Relaxed point defects in Sn4B2O11 (P2/c)

Each is one defect in a periodic cell, named by the atoms that it adds and removes. Nearby atoms may have rearranged, and its site needn't be the most stable one. Unless it was free, the lattice is the bulk crystal's, which may come from another functional.

O in place of one Sn atom (B12O67Sn23, charge -4), loosely relaxed in r2SCAN:
102
Lattice="9.0318 3.222 0.0006 0 9.666 0 -0.4896 -3.222 13.3819" pbc="T T T"
O 7.214 4.778 0.244
O 7.156 8.087 0.199
O 7.411 11.225 0.249
O 8.978 6.703 1.072
O 3.252 3.796 1.329
O 5.102 6.304 1.329
O 5.3 9.575 1.364
O 5.402 2.976 1.536
Sn 7.067 6.426 1.528
Sn 7.338 3.196 1.605
Sn 7.259 9.64 1.577
O 0.232 -0.034 1.715
O 0.281 6.39 1.711
Sn 1.579 4.753 1.761
O 2.81 6.528 1.806
Sn 1.481 8.149 1.782
O 3.022 9.373 1.797
B 4.347 3.614 2.062
O 0.758 2.933 2.223
B 4.136 6.692 2.159
B 4.234 9.795 2.155
O 7.188 4.883 2.909
O 7.212 8.012 2.917
O 7.313 11.2 2.948
O 4.334 4.093 3.399
O 4.411 7.246 3.405
O 4.428 10.437 3.405
O 1.656 1.562 3.928
O 1.589 4.86 3.857
O 1.508 8.01 3.863
B 4.567 3.434 4.578
B 4.562 6.625 4.624
B 4.563 9.819 4.606
Sn 7.285 1.593 4.943
O 5.935 3.232 4.931
Sn 7.323 4.83 4.922
Sn 7.282 8.042 4.943
O 8.526 3.201 5.045
O 5.91 6.444 5.027
O 5.922 9.656 5.04
Sn 1.62 -0.001 5.1
Sn 1.622 3.164 5.065
Sn 1.592 6.42 5.147
O 8.533 6.447 5.067
O 8.53 9.636 5.064
O 3.621 3.077 5.435
O 3.581 6.258 5.431
O 3.604 9.387 5.417
O 1.393 4.777 6.435
O 1.385 8.038 6.443
O 1.397 1.587 6.495
O 7.145 1.616 6.988
O 7.151 4.832 6.978
O 7.154 8.054 6.992
O 4.987 0.179 8.047
O 4.988 6.621 8.048
O 4.985 3.399 8.05
Sn 6.972 3.218 8.271
Sn 6.972 6.441 8.265
Sn 6.971 9.663 8.274
O 0.002 -0.015 8.418
O 2.661 -0.041 8.429
O 0.005 3.213 8.448
Sn 1.268 4.813 8.448
O 0.01 6.427 8.381
O 2.654 6.396 8.387
Sn 1.27 1.59 8.468
O 2.651 3.204 8.464
Sn 1.269 8.036 8.45
B 3.994 -0.26 8.805
B 3.992 2.981 8.818
B 3.984 6.187 8.793
O 6.989 1.602 9.592
O 6.973 4.828 9.578
O 7 8.052 9.58
O 4.163 2.285 10.006
O 4.124 5.506 9.993
O 4.172 8.711 9.994
O 1.325 -1.61 10.436
O 1.304 1.602 10.475
O 1.299 4.872 10.474
B 4.319 -0.246 11.19
B 4.311 2.963 11.215
B 4.307 6.197 11.194
O 5.657 6.429 11.514
O 5.661 -0.048 11.571
O 5.651 3.172 11.588
O 8.26 3.234 11.574
Sn 7.02 4.826 11.624
O 8.27 6.437 11.592
Sn 7.028 8.042 11.632
O 8.269 9.65 11.612
Sn 7.054 1.594 11.653
Sn 1.324 3.254 11.795
Sn 1.334 -0.003 11.91
O 3.338 0.235 11.91
Sn 1.33 6.508 11.899
O 3.322 3.412 11.957
O 3.343 6.6 11.984
O 1.108 -1.579 13.046
O 1.095 1.695 13.039
O 1.112 4.836 13.07

O in place of one Sn atom (B12O67Sn23, charge -1, atomic moments summing to 0.9 μB), loosely relaxed in r2SCAN:
102
Lattice="9.0318 3.222 0.0006 0 9.666 0 -0.4896 -3.222 13.3819" pbc="T T T"
O 7.419 4.827 0.307
O 7.525 7.953 0.323
O 7.431 11.22 0.282
O 5.179 6.271 1.336
O 5.319 3.066 1.376
O 5.327 9.437 1.355
O 3.054 3.549 1.51
Sn 7.257 3.178 1.593
Sn 7.135 6.387 1.592
Sn 7.284 9.626 1.591
Sn 1.651 4.885 1.727
O 0.319 6.433 1.743
Sn 1.549 8.166 1.725
O 2.995 9.493 1.729
O 0.184 -0.076 1.818
O 2.89 6.549 1.765
O 0.393 3.061 2.049
B 4.29 3.585 2.053
B 4.223 6.72 2.139
B 4.252 9.816 2.08
O 1.15 1.938 2.248
O 7.216 4.838 2.932
O 7.315 7.981 2.914
O 7.246 11.219 2.933
O 4.418 0.865 3.296
O 4.416 4.15 3.344
O 4.448 7.322 3.368
O 1.401 1.74 3.672
O 1.544 4.85 3.797
O 1.525 8.041 3.806
B 4.55 3.443 4.512
B 4.534 9.897 4.5
B 4.557 6.658 4.576
Sn 7.246 1.605 4.946
O 5.889 3.239 4.952
O 8.518 3.224 4.983
Sn 7.264 4.842 4.958
O 5.895 6.463 5.002
O 8.522 6.453 5.035
Sn 7.258 8.06 4.957
O 5.871 9.667 4.952
O 8.512 9.659 5.01
Sn 1.547 -0.055 5.104
Sn 1.57 3.287 5.144
Sn 1.566 6.449 5.108
O 3.544 3.001 5.267
O 3.552 6.257 5.336
O 3.526 9.528 5.29
O 1.384 1.598 6.325
O 1.39 4.847 6.43
O 1.387 8.033 6.417
O 7.147 1.622 6.974
O 7.148 4.84 6.982
O 7.147 8.066 6.988
O 4.982 0.189 8.016
O 4.973 3.4 8.017
O 4.977 6.628 8.035
O 0.013 0 8.344
Sn 6.958 3.22 8.279
Sn 6.958 6.446 8.278
Sn 6.961 9.67 8.283
O 2.649 -0.016 8.383
Sn 1.272 1.587 8.429
O 0.02 3.207 8.369
O 2.638 3.18 8.386
O 0.003 6.434 8.381
O 2.649 6.399 8.407
Sn 1.27 8.037 8.443
Sn 1.263 4.828 8.47
B 3.991 -0.212 8.797
B 3.986 2.999 8.801
B 3.99 6.211 8.812
O 6.979 1.611 9.595
O 6.978 4.828 9.587
O 6.983 8.045 9.594
O 4.147 2.369 10.021
O 4.162 5.558 10.023
O 4.158 8.811 10.012
O 1.334 -1.608 10.421
O 1.3 1.601 10.467
O 1.306 4.856 10.484
B 4.313 -0.198 11.231
B 4.296 2.989 11.257
B 4.309 6.192 11.252
O 5.66 -0.036 11.641
O 8.268 3.217 11.585
Sn 7.031 4.797 11.642
O 8.264 6.424 11.622
Sn 7.018 8.029 11.642
O 8.262 9.636 11.625
Sn 7.057 1.59 11.654
O 5.642 3.172 11.667
O 5.661 6.37 11.66
Sn 1.345 -0.028 11.85
Sn 1.312 3.233 11.783
Sn 1.327 6.513 11.876
O 3.333 0.261 11.978
O 3.3 3.393 12.026
O 3.331 6.613 12.019
O 1.049 -1.573 13.036
O 1.037 1.64 13.071
O 1.092 4.835 13.065

O in place of one Sn atom (B12O67Sn23, charge -3, atomic moments summing to 0.9 μB), loosely relaxed in r2SCAN:
102
Lattice="9.0318 3.222 0.0006 0 9.666 0 -0.4896 -3.222 13.3819" pbc="T T T"
O 7.347 4.851 0.284
O 7.376 8.04 0.272
O 7.368 11.236 0.254
O 5.135 6.309 1.305
O 5.299 9.515 1.333
O 5.34 3.073 1.424
O 3.103 3.663 1.444
Sn 7.284 3.207 1.606
O 0.157 3.422 1.644
Sn 7.094 6.442 1.568
Sn 7.25 9.669 1.591
O 0.165 -0.109 1.736
Sn 1.622 4.903 1.725
O 0.279 6.448 1.718
O 2.854 6.572 1.769
Sn 1.499 8.186 1.758
O 3.004 9.439 1.755
O 0.798 2.239 1.859
B 4.291 3.603 2.068
B 4.185 6.722 2.137
B 4.237 9.799 2.119
O 7.177 4.884 2.92
O 7.206 8.038 2.921
O 7.219 11.224 2.95
O 4.366 4.107 3.386
O 4.442 7.269 3.382
O 4.441 10.443 3.364
O 1.533 4.806 3.791
O 1.527 8.005 3.832
O 1.58 1.58 3.912
B 4.566 3.443 4.571
B 4.561 6.627 4.598
B 4.558 9.832 4.575
O 5.924 3.244 4.95
Sn 7.312 4.83 4.939
Sn 7.267 1.599 4.952
O 8.518 3.197 5.035
O 5.898 6.451 5.029
O 8.522 6.451 5.023
Sn 7.265 8.047 4.956
O 8.523 9.642 5.03
O 5.909 9.661 5.032
Sn 1.602 -0.006 5.079
Sn 1.615 3.155 5.092
Sn 1.573 6.408 5.108
O 3.61 3.063 5.404
O 3.558 6.228 5.361
O 3.586 9.414 5.376
O 1.388 4.779 6.407
O 1.388 8.029 6.415
O 1.396 1.578 6.486
O 7.149 1.617 6.993
O 7.16 4.84 6.985
O 7.162 8.059 6.998
O 4.985 3.405 8.047
O 4.986 6.627 8.044
O 4.987 0.181 8.051
Sn 6.971 3.223 8.274
Sn 6.97 6.445 8.273
Sn 6.968 9.668 8.281
O 0.005 -0.014 8.415
O 2.661 -0.039 8.431
O 0.01 3.215 8.44
Sn 1.27 4.816 8.436
O 0.009 6.427 8.378
O 2.655 6.39 8.383
Sn 1.273 8.036 8.424
Sn 1.272 1.589 8.464
O 2.652 3.203 8.458
B 3.996 -0.243 8.82
B 3.996 2.995 8.823
B 3.988 6.195 8.796
O 6.988 1.611 9.603
O 6.976 4.831 9.589
O 6.982 8.054 9.594
O 4.173 2.321 10.023
O 4.139 5.531 10.005
O 4.175 8.76 10.027
O 1.334 -1.61 10.417
O 1.31 1.609 10.476
O 1.302 4.874 10.467
B 4.324 -0.208 11.224
B 4.31 2.983 11.24
B 4.306 6.198 11.217
O 5.665 -0.017 11.618
O 5.648 3.188 11.639
O 8.269 3.241 11.603
Sn 7.029 4.826 11.637
O 5.655 6.402 11.585
O 8.265 6.446 11.601
Sn 7.019 8.047 11.641
O 8.266 9.652 11.619
Sn 7.064 1.607 11.66
Sn 1.314 3.26 11.783
Sn 1.347 -0.004 11.859
Sn 1.327 6.509 11.876
O 3.341 0.265 11.955
O 3.311 3.414 11.984
O 3.335 6.616 11.993
O 1.081 -1.565 13.014
O 1.057 1.682 13.042
O 1.109 4.843 13.061

B in place of one O atom (B13O65Sn24, charge +1), loosely relaxed in r2SCAN:
102
Lattice="9.0318 3.222 0.0006 0 9.666 0 -0.4896 -3.222 13.3819" pbc="T T T"
O 7.363 4.8 0.336
O 7.383 7.975 0.32
O 7.414 11.219 0.309
O 5.259 2.962 1.356
O 5.236 9.401 1.405
O 5.253 6.245 1.536
Sn 7.235 3.163 1.613
Sn 7.218 9.611 1.598
O 0.285 -0.039 1.698
O 0.285 3.205 1.72
O 2.904 3.212 1.685
Sn 1.537 4.826 1.735
O 0.268 6.418 1.667
Sn 7.242 6.394 1.654
O 2.915 6.455 1.724
Sn 1.531 8.023 1.729
O 2.899 9.654 1.748
Sn 1.532 1.592 1.771
B 4.246 3.362 2.096
B 4.242 9.841 2.155
B 4.208 6.57 2.267
O 7.294 11.212 2.916
O 7.305 4.778 2.964
O 7.245 8.008 2.962
O 4.336 3.996 3.325
O 4.394 0.819 3.378
O 4.226 7.049 3.586
O 1.585 1.571 3.812
O 1.52 4.885 3.766
O 1.592 8.005 3.796
B 4.78 3.737 4.582
B 4.59 9.83 4.583
B 4.616 6.416 4.72
O 6.025 3.176 4.803
Sn 7.273 1.571 4.957
Sn 7.452 4.783 5.009
Sn 7.333 8.012 4.993
O 5.93 9.629 4.965
O 8.507 9.663 5.03
Sn 1.636 -0.047 5.122
O 8.595 3.127 5.056
Sn 1.524 6.411 5.121
O 5.95 6.363 5.057
O 8.616 6.419 5.053
Sn 1.786 3.23 5.189
O 3.611 9.447 5.391
O 3.618 5.829 5.532
B 3.925 4.361 5.85
O 1.404 1.519 6.442
O 1.472 7.994 6.422
O 1.189 4.915 6.466
O 6.975 1.663 7.012
O 7.051 4.765 7.03
O 7.11 8.056 7.01
O 4.309 4.018 7.187
O 4.905 6.705 8.043
O 4.912 0.253 8.098
B 3.816 3.426 8.289
Sn 6.88 6.438 8.289
Sn 6.885 9.665 8.293
O -0.029 -0.058 8.406
Sn 1.191 1.565 8.435
O -0.084 3.171 8.413
Sn 6.961 3.194 8.38
O -0.084 6.503 8.434
O 2.6 -0.042 8.482
O 2.48 3.231 8.48
Sn 1.078 4.847 8.455
O 2.575 6.4 8.462
Sn 1.26 8.027 8.459
B 3.926 6.292 8.846
B 3.941 -0.227 8.861
O 4.729 3.085 9.286
O 6.94 4.828 9.613
O 6.965 8.044 9.618
O 6.969 1.574 9.651
O 4.152 5.664 10.053
O 4.146 8.77 10.059
O 1.293 -1.631 10.499
O 1.23 1.555 10.452
O 1.213 4.846 10.472
B 4.484 3.169 10.723
B 4.307 -0.254 11.286
O 3.32 3.187 11.311
B 4.313 6.246 11.299
O 5.669 3.187 11.481
O 5.654 -0.052 11.671
Sn 7.029 1.573 11.701
Sn 1.351 3.193 11.727
O 8.276 3.193 11.712
Sn 7.041 4.803 11.673
O 5.661 6.394 11.706
O 8.289 6.412 11.671
Sn 7.033 8.018 11.665
O 8.276 9.636 11.735
Sn 1.33 -0.02 11.821
Sn 1.329 6.435 11.824
O 3.313 0.17 12.039
O 3.316 6.607 12.085
O 1.132 -1.621 13.116
O 1.2 1.635 13.074
O 1.269 4.774 13.068

B in place of one O atom (B13O65Sn24, charge +3), loosely relaxed in r2SCAN:
102
Lattice="9.0318 3.222 0.0006 0 9.666 0 -0.4896 -3.222 13.3819" pbc="T T T"
O 7.393 7.977 0.342
O 7.355 11.239 0.346
O 7.353 4.786 0.367
O 5.209 9.395 1.366
O 5.201 6.231 1.507
O 5.209 3.053 1.573
Sn 7.182 9.618 1.611
O 0.249 -0.044 1.705
Sn 1.496 1.569 1.666
O 2.839 3.192 1.653
Sn 7.194 3.172 1.657
Sn 1.484 4.804 1.65
O 0.24 6.406 1.705
Sn 7.188 6.394 1.653
Sn 1.501 8.016 1.676
O 2.864 9.644 1.717
O 0.241 3.181 1.774
O 2.854 6.411 1.78
B 4.211 9.818 2.119
B 4.172 6.585 2.238
B 4.115 3.272 2.251
O 7.2 4.786 3.017
O 7.201 8.016 2.978
O 7.259 11.226 2.983
O 4.374 10.448 3.346
O 4.235 7.143 3.535
O 3.953 3.66 3.593
O 1.594 1.55 3.74
O 1.545 8.025 3.749
O 1.471 4.812 3.765
B 4.553 9.84 4.564
B 4.584 6.534 4.689
B 4.451 3.618 4.841
Sn 1.42 3.136 4.936
Sn 7.25 1.603 5.012
Sn 7.249 4.775 5.048
Sn 1.525 6.439 5.016
Sn 7.213 8.061 4.995
O 5.893 9.683 5.002
Sn 1.602 -0.058 5.099
O 5.776 3.234 5.066
O 8.531 3.2 5.061
O 5.891 6.412 5.068
O 8.469 6.423 5.094
O 8.523 9.623 5.101
O 3.575 9.439 5.364
O 3.594 5.985 5.495
B 3.56 4.566 6.117
O 1.57 1.63 6.332
O 1.97 4.595 6.332
O 1.459 7.97 6.356
O 7.044 1.675 7.041
O 7.142 8.061 7.005
O 7.04 4.779 7.07
O 4.233 4.315 7.355
O 4.988 0.291 8.103
O 4.976 6.812 8.087
O 0.025 3.192 8.233
O 0.037 6.408 8.217
O 0.06 -0.041 8.283
Sn 6.946 6.458 8.314
Sn 6.957 9.659 8.306
O 2.656 -0.054 8.382
Sn 1.287 1.563 8.383
Sn 7.048 3.201 8.425
B 3.889 3.503 8.377
O 2.638 6.382 8.376
Sn 1.313 8.005 8.408
Sn 1.224 4.804 8.465
O 2.574 3.183 8.57
B 3.998 -0.215 8.822
B 3.993 6.302 8.821
O 4.844 3.095 9.293
O 7.063 4.849 9.632
O 7.084 8.055 9.627
O 7.132 1.562 9.656
O 4.164 5.652 10.022
O 4.148 8.794 10.03
O 1.3 -1.66 10.438
O 1.239 1.547 10.405
O 1.247 4.835 10.46
B 4.557 3.151 10.742
B 4.329 -0.249 11.263
O 3.374 3.158 11.289
B 4.343 6.237 11.271
O 5.733 3.174 11.498
O 5.682 -0.049 11.643
Sn 7.075 1.557 11.723
Sn 1.396 3.179 11.697
O 8.315 3.184 11.729
Sn 7.094 4.806 11.698
O 5.694 6.388 11.67
O 8.325 6.425 11.714
Sn 7.05 8.016 11.686
Sn 1.364 -0.033 11.758
Sn 1.364 6.416 11.8
O 8.311 9.616 11.772
O 3.335 0.15 12.033
O 3.344 6.602 12.056
O 1.209 1.621 13.027
O 1.309 4.75 13.049
O 1.136 -1.629 13.051

B in place of one O atom (B13O65Sn24, charge +5), loosely relaxed in r2SCAN:
102
Lattice="9.0318 3.222 0.0006 0 9.666 0 -0.4896 -3.222 13.3819" pbc="T T T"
O 7.414 8.026 0.348
O 7.407 11.259 0.324
O 7.425 4.828 0.351
O 5.216 3.039 1.413
O 5.248 6.257 1.427
O 5.231 9.501 1.418
Sn 7.2 3.209 1.582
Sn 7.219 6.446 1.645
O 0.265 6.464 1.635
Sn 7.22 9.655 1.616
O 0.275 0.009 1.738
Sn 1.513 1.617 1.698
Sn 1.519 4.869 1.684
O 2.9 6.499 1.725
Sn 1.524 8.068 1.654
O 0.278 3.22 1.769
O 2.861 3.233 1.799
O 2.882 9.717 1.861
B 4.22 3.444 2.173
B 4.238 6.693 2.161
B 4.254 9.902 2.206
O 7.284 4.796 2.954
O 7.279 8.07 2.997
O 7.302 11.308 2.957
O 4.431 0.871 3.444
O 4.343 4.094 3.408
O 4.374 7.348 3.392
O 1.462 4.92 3.714
O 1.473 7.976 3.716
O 1.442 1.567 3.905
B 4.474 3.406 4.591
B 4.516 6.683 4.591
B 4.578 9.929 4.664
Sn 1.709 -0.151 4.902
Sn 7.195 1.628 4.939
Sn 1.541 3.341 4.897
Sn 7.116 4.905 4.916
O 5.845 3.233 5.001
O 5.875 6.517 5.042
Sn 7.294 8.09 5.024
Sn 1.567 6.427 5.104
O 8.52 6.392 5.109
O 5.901 9.73 5.126
O 8.5 9.748 5.131
O 3.457 2.948 5.342
O 3.537 6.214 5.345
O 8.607 3.3 5.403
O 3.584 9.55 5.474
O 1.346 4.787 6.344
O 1.495 8.06 6.345
B 8.212 3.336 6.854
O 7.346 2.12 7.048
O 7.336 4.553 6.983
O 7.226 8.064 7.053
O 4.729 3.663 7.717
O 0.206 0.102 7.877
O 5.067 6.557 7.937
O 5.148 0.459 8.008
O 2.745 0.148 8.297
O 0.023 3.132 8.278
O 2.51 3.157 8.301
Sn 7.008 6.402 8.316
O 0.077 6.538 8.304
Sn 1.207 4.845 8.361
O 2.716 6.365 8.356
Sn 1.499 8.05 8.363
Sn 7.07 9.611 8.398
B 3.844 3.165 8.583
B 4.116 -0.024 8.731
Sn 1.277 1.606 8.654
Sn 6.36 3.118 8.663
B 4.072 6.16 8.734
O 7.065 4.749 9.6
O 7.082 7.996 9.632
O 7.116 1.582 9.653
O 4.378 2.611 9.762
O 4.242 -0.731 9.899
O 4.271 5.523 9.947
O 1.329 -1.521 10.364
O 1.314 4.809 10.383
O 1.338 1.596 10.566
B 4.394 3.068 11.132
B 4.384 -0.2 11.192
B 4.377 6.197 11.172
O 5.729 -0.039 11.612
O 5.73 3.167 11.569
O 5.711 6.371 11.62
O 8.343 9.635 11.64
Sn 7.118 1.573 11.741
O 8.347 3.206 11.704
Sn 7.097 4.805 11.724
O 8.331 6.423 11.664
Sn 1.383 6.462 11.688
Sn 7.064 8.02 11.691
Sn 1.365 3.261 11.829
Sn 1.414 -0.018 11.861
O 3.357 3.364 11.859
O 3.357 6.667 11.866
O 3.39 0.177 11.969
O 1.234 4.895 13.029
O 1.19 -1.641 13.053
O 1.214 1.63 13.078

B in place of one O atom (B13O65Sn24, charge -1), loosely relaxed in r2SCAN:
102
Lattice="9.0318 3.222 0.0006 0 9.666 0 -0.4896 -3.222 13.3819" pbc="T T T"
O 7.403 4.828 0.288
O 7.4 8.051 0.286
O 7.4 11.262 0.286
O 5.22 3.035 1.317
O 5.21 6.259 1.31
O 5.217 9.48 1.299
Sn 7.202 3.218 1.573
Sn 7.196 6.448 1.576
Sn 7.197 9.665 1.576
O 0.244 -0.003 1.671
Sn 1.502 1.625 1.706
O 0.242 3.243 1.671
O 2.887 3.283 1.676
Sn 1.502 4.846 1.732
O 0.248 6.452 1.708
O 2.871 6.47 1.71
Sn 1.504 8.07 1.742
O 2.885 9.671 1.699
B 4.227 3.457 2.086
B 4.222 6.653 2.098
B 4.226 9.872 2.086
O 7.205 4.838 2.886
O 7.193 8.066 2.895
O 7.226 11.282 2.895
O 4.417 0.846 3.304
O 4.399 4.093 3.307
O 4.391 7.285 3.315
O 1.566 1.605 3.668
O 1.525 4.833 3.766
O 1.51 8.03 3.772
B 4.561 3.442 4.525
B 4.52 6.656 4.546
B 4.59 9.827 4.498
Sn 7.281 1.648 4.944
O 5.899 3.274 4.943
O 8.498 3.25 4.949
Sn 7.245 4.861 4.93
O 8.453 6.477 4.898
Sn 7.234 8.082 4.946
O 5.924 9.729 4.944
O 8.502 9.675 4.945
O 5.857 6.487 4.977
Sn 1.643 -0.058 5.082
Sn 1.558 3.244 5.065
Sn 1.546 6.423 5.117
O 3.642 9.248 5.202
O 3.581 3.011 5.285
O 3.529 6.206 5.292
O 1.329 4.878 6.412
O 1.352 7.967 6.411
B 1.459 1.594 6.451
O 7.138 1.63 6.983
O 7.209 4.857 6.989
O 7.144 8.08 6.984
O 4.97 3.421 8.047
O 4.964 6.608 8.041
O 4.963 0.137 8.06
Sn 6.946 3.226 8.287
Sn 6.948 6.468 8.285
Sn 6.95 9.681 8.281
Sn 1.257 4.84 8.433
Sn 1.259 8.038 8.433
O -0.049 -0.064 8.544
O 2.659 -0.126 8.507
O 2.649 3.309 8.547
O -0.014 6.448 8.46
O 2.635 6.418 8.46
Sn 1.197 1.611 8.552
O -0.047 3.288 8.551
B 3.979 6.215 8.836
B 3.997 -0.294 8.863
B 3.984 3.058 8.863
O 6.924 1.605 9.617
O 6.963 4.843 9.609
O 6.937 8.075 9.615
O 4.179 2.368 10.059
O 4.158 5.581 10.057
O 4.208 8.751 10.092
O 1.301 -1.609 10.493
O 1.301 1.625 10.525
O 1.29 4.854 10.496
B 4.316 -0.228 11.288
B 4.306 3.01 11.278
B 4.304 6.233 11.273
Sn 7.018 1.609 11.644
Sn 7.018 4.83 11.645
Sn 7.018 8.054 11.642
O 5.649 -0.016 11.712
O 5.648 3.207 11.691
O 8.276 3.225 11.67
O 5.648 6.424 11.673
O 8.274 6.448 11.672
O 8.273 9.671 11.675
Sn 1.326 0.003 11.809
Sn 1.325 3.253 11.817
Sn 1.327 6.455 11.793
O 3.306 0.202 12.027
O 3.307 3.419 12.042
O 3.31 6.635 12.046
O 1.133 -1.596 13.085
O 1.123 1.635 13.086
O 1.123 4.859 13.098

B in place of one O atom (B13O65Sn24, charge +2, atomic moments summing to 0.7 μB), loosely relaxed in r2SCAN:
102
Lattice="9.0318 3.222 0.0006 0 9.666 0 -0.4896 -3.222 13.3819" pbc="T T T"
O 7.365 4.792 0.345
O 7.385 7.971 0.329
O 7.406 11.215 0.32
O 5.246 2.976 1.403
O 5.227 9.396 1.413
O 5.238 6.229 1.532
Sn 7.227 3.158 1.618
Sn 7.211 9.608 1.602
O 0.275 -0.044 1.709
Sn 1.522 1.58 1.745
O 0.274 3.196 1.75
O 2.886 3.205 1.693
Sn 1.524 4.815 1.711
O 0.264 6.405 1.699
O 2.897 6.44 1.74
Sn 7.228 6.388 1.651
Sn 1.519 8.016 1.718
O 2.887 9.647 1.755
B 4.22 3.353 2.127
B 4.197 6.583 2.249
B 4.232 9.841 2.157
O 7.284 11.214 2.937
O 7.266 4.768 2.98
O 7.238 8.003 2.967
O 4.381 0.831 3.376
O 4.261 3.972 3.378
O 4.227 7.117 3.556
O 1.567 1.557 3.796
O 1.545 4.859 3.778
O 1.57 7.995 3.794
B 4.693 3.711 4.626
B 4.573 9.841 4.578
B 4.616 6.494 4.684
O 5.937 3.161 4.884
Sn 7.262 1.572 4.972
Sn 7.384 4.767 5.013
O 5.936 6.38 5.03
Sn 7.277 8.025 4.991
O 5.913 9.641 4.97
Sn 1.629 -0.058 5.118
O 8.574 3.144 5.069
Sn 1.602 3.194 5.097
Sn 1.5 6.415 5.115
O 8.552 6.411 5.057
O 8.499 9.641 5.064
O 3.599 9.442 5.382
O 3.648 5.91 5.532
B 3.991 4.536 5.928
O 1.47 1.557 6.42
O 1.364 4.835 6.432
O 1.472 7.987 6.408
O 6.989 1.661 7.019
O 7.004 4.756 7.033
O 7.122 8.047 7.007
O 4.216 4.164 7.226
O 4.931 0.26 8.096
O 4.921 6.729 8.055
B 3.825 3.461 8.316
Sn 6.894 6.437 8.304
Sn 6.899 9.657 8.299
O 0.009 -0.053 8.352
Sn 1.228 1.562 8.435
O -0.059 3.16 8.354
Sn 7.008 3.184 8.4
O 2.589 6.39 8.448
O -0.055 6.48 8.353
Sn 1.282 8.015 8.45
O 2.616 -0.047 8.462
O 2.503 3.22 8.507
Sn 1.098 4.832 8.45
B 3.941 6.298 8.848
B 3.96 -0.228 8.853
O 4.774 3.105 9.258
O 6.988 4.825 9.618
O 7.005 8.042 9.618
O 7.022 1.564 9.654
O 4.162 5.658 10.048
O 4.153 8.771 10.052
O 1.229 1.548 10.448
O 1.29 -1.644 10.484
O 1.218 4.84 10.464
B 4.511 3.165 10.713
B 4.315 -0.259 11.283
O 3.335 3.166 11.272
B 4.323 6.239 11.297
O 5.69 3.181 11.469
O 5.663 -0.058 11.67
Sn 7.042 1.561 11.708
Sn 1.365 3.189 11.718
O 8.287 3.184 11.719
Sn 7.059 4.801 11.684
O 5.673 6.387 11.702
O 8.302 6.411 11.683
Sn 7.041 8.013 11.669
O 8.288 9.626 11.748
Sn 1.34 -0.031 11.808
Sn 1.339 6.424 11.821
O 3.319 0.159 12.038
O 3.324 6.6 12.081
O 1.135 -1.627 13.104
O 1.208 1.628 13.062
O 1.285 4.763 13.066

B in place of one O atom (B13O65Sn24, charge +4, atomic moments summing to 0.7 μB), loosely relaxed in r2SCAN:
102
Lattice="9.0318 3.222 0.0006 0 9.666 0 -0.4896 -3.222 13.3819" pbc="T T T"
O 7.422 11.253 0.327
O 7.427 4.833 0.352
O 7.428 8.03 0.351
O 5.238 3.036 1.399
O 5.26 6.255 1.419
O 5.259 9.494 1.412
Sn 7.217 3.211 1.58
Sn 7.232 6.445 1.649
Sn 7.241 9.652 1.622
O 0.284 0.007 1.699
Sn 1.529 1.621 1.69
O 0.285 3.225 1.736
O 2.886 3.245 1.747
Sn 1.538 4.861 1.688
O 0.285 6.46 1.677
Sn 1.544 8.072 1.676
O 2.913 6.49 1.752
O 2.909 9.719 1.793
B 4.234 3.446 2.148
B 4.257 6.684 2.166
B 4.265 9.895 2.181
O 7.316 11.307 2.941
O 7.299 4.795 2.956
O 7.29 8.059 2.991
O 4.422 0.854 3.426
O 4.35 4.086 3.387
O 4.408 7.341 3.391
O 1.482 4.853 3.742
O 1.506 8.049 3.747
O 1.462 1.573 3.836
B 4.491 3.4 4.57
B 4.531 6.679 4.595
B 4.601 9.889 4.633
Sn 7.213 1.615 4.923
Sn 7.128 4.887 4.929
Sn 1.725 -0.072 5.01
O 5.864 3.226 4.973
Sn 1.549 3.273 4.994
Sn 7.315 8.079 5.018
Sn 1.578 6.432 5.073
O 8.504 6.38 5.127
O 5.883 6.505 5.053
O 5.931 9.714 5.079
O 8.517 9.735 5.102
O 3.501 2.94 5.341
O 3.545 6.206 5.334
O 8.573 3.264 5.423
O 3.64 9.461 5.446
O 1.345 4.808 6.356
O 1.483 8.041 6.358
B 8.187 3.277 6.878
O 7.297 2.063 7.041
O 7.324 4.512 7.011
O 7.201 8.078 7.049
O 4.733 3.683 7.727
O 0.111 0.016 7.965
O 5.128 0.444 8.013
O 5.054 6.569 7.955
O 2.75 0.077 8.301
O -0.011 3.178 8.304
Sn 6.993 6.431 8.339
O 0.054 6.542 8.316
O 2.52 3.247 8.397
Sn 1.192 4.864 8.37
O 2.706 6.377 8.37
Sn 1.472 8.046 8.371
Sn 7.055 9.637 8.379
Sn 1.291 1.619 8.452
B 3.855 3.22 8.618
B 4.111 -0.067 8.735
Sn 6.369 3.142 8.66
B 4.055 6.179 8.754
O 7.014 4.781 9.624
O 7.057 8.031 9.641
O 7.092 1.59 9.663
O 4.416 2.643 9.775
O 4.26 8.908 9.913
O 4.25 5.55 9.972
O 1.323 -1.545 10.379
O 1.315 1.597 10.431
O 1.288 4.844 10.397
B 4.395 3.076 11.146
B 4.378 -0.195 11.193
B 4.362 6.215 11.2
O 5.713 -0.029 11.636
O 5.716 3.176 11.618
O 5.698 6.389 11.641
O 8.314 6.43 11.646
Sn 7.108 1.584 11.743
O 8.33 3.219 11.682
Sn 7.081 4.818 11.729
Sn 1.372 6.464 11.727
Sn 7.054 8.033 11.697
O 8.328 9.646 11.663
Sn 1.392 0.01 11.798
Sn 1.349 3.249 11.762
O 3.37 0.204 11.941
O 3.339 3.363 11.85
O 3.349 6.668 11.911
O 1.179 -1.605 13.039
O 1.193 1.644 13.049
O 1.223 4.864 13.035
